Relaxed crystal structures

Co2PO4 (I-42d), relaxed in r2SCAN:
{"group": "I-42d", "cell": {"a": 7.458, "c": 5.601}, "sites": [["Co", "8d", 0.1743, 0.25, 0.125], ["P", "4b", 0, 0, 0.5], ["O", "16e", 0.3336, 0.4671, 0.1582]]}

Co5(PO4)3 (C2), relaxed in r2SCAN:
{"group": "C2", "cell": {"a": 9.905, "b": 5.123, "c": 10.848, "beta": 86.47}, "sites": [["Co", "2a", 0, 0.5, 0], ["Co", "4c", 0.246, 0.8291, 0.3394], ["Co", "4c", 0.9816, 0.0295, 0.3201], ["P", "2b", 0, 0.5244, 0.5], ["P", "4c", 0.2564, 0.2957, 0.1723], ["O", "4c", 0.1648, 0.3741, 0.0737], ["O", "4c", 0.3833, 0.1379, 0.1377], ["O", "4c", 0.1702, 0.139, 0.2743], ["O", "4c", 0.3133, 0.541, 0.24], ["O", "4c", 0.0659, 0.7075, 0.4007], ["O", "4c", 0.9005, 0.339, 0.441]]}

Co5(PO4)3 (P1), relaxed in r2SCAN:
{"group": "P1", "cell": {"a": 5.547, "b": 5.325, "c": 10.951, "alpha": 86.61, "beta": 87.17, "gamma": 57.59}, "sites": [["Co", "1a", 0, 0.5, 0], ["Co", "1a", 0.6132, 0.3835, 0.3485], ["Co", "1a", 0.5508, 0.0259, 0.6845], ["Co", "1a", 1.0201, -0.1238, 0.2472], ["Co", "1a", 0.0604, 0.0163, 0.6495], ["P", "1a", 0.0151, 0.5318, 0.4996], ["P", "1a", 0.51, -0.0291, 0.1826], ["P", "1a", 0.5093, 0.5023, 0.8343], ["O", "1a", 0.2526, 0.2407, 0.1258], ["O", "1a", 0.6755, 0.502, 0.9381], ["O", "1a", 0.7901, 0.8453, 0.1043], ["O", "1a", 0.2515, 0.4796, 0.8648], ["O", "1a", 0.4315, 0.7362, 0.2175], ["O", "1a", 0.7072, 0.2356, 0.7493], ["O", "1a", 0.6026, 0.0443, 0.3005], ["O", "1a", 0.4, 0.7938, 0.7518], ["O", "1a", 0.1773, 0.5768, 0.3936], ["O", "1a", 0.9034, 0.7998, 0.585], ["O", "1a", 0.7684, 0.5038, 0.4675], ["O", "1a", 0.2211, 0.242, 0.5761]]}

Co5(PO4)3 (P1), relaxed in r2SCAN:
{"group": "P1", "cell": {"a": 5.591, "b": 5.459, "c": 10.771, "alpha": 88.1, "beta": 89.2, "gamma": 57.41}, "sites": [["Co", "1a", 0, 0.5, 0], ["Co", "1a", 0.6048, 0.3996, 0.3442], ["Co", "1a", 0.5032, 0.0736, 0.6786], ["Co", "1a", -0.0078, 0.9131, 0.2632], ["Co", "1a", 0.0074, 0.0668, 0.661], ["P", "1a", -0.0301, 0.582, 0.5044], ["P", "1a", 0.5071, 0.961, 0.1787], ["P", "1a", 0.4664, 0.561, 0.8337], ["O", "1a", 0.3195, 0.1641, 0.0759], ["O", "1a", 0.6592, 0.5288, 0.9367], ["O", "1a", 0.8222, 0.7663, 0.1358], ["O", "1a", 0.199, 0.567, 0.8657], ["O", "1a", 0.3913, 0.7761, 0.2293], ["O", "1a", 0.6379, 0.3068, 0.74], ["O", "1a", 0.5495, 0.1088, 0.2897], ["O", "1a", 0.3632, 0.8506, 0.755], ["O", "1a", 0.1521, 0.6165, 0.4091], ["O", "1a", 0.8675, 0.8352, 0.5981], ["O", "1a", 0.7126, 0.5906, 0.458], ["O", "1a", 0.1526, 0.2901, 0.5825]]}
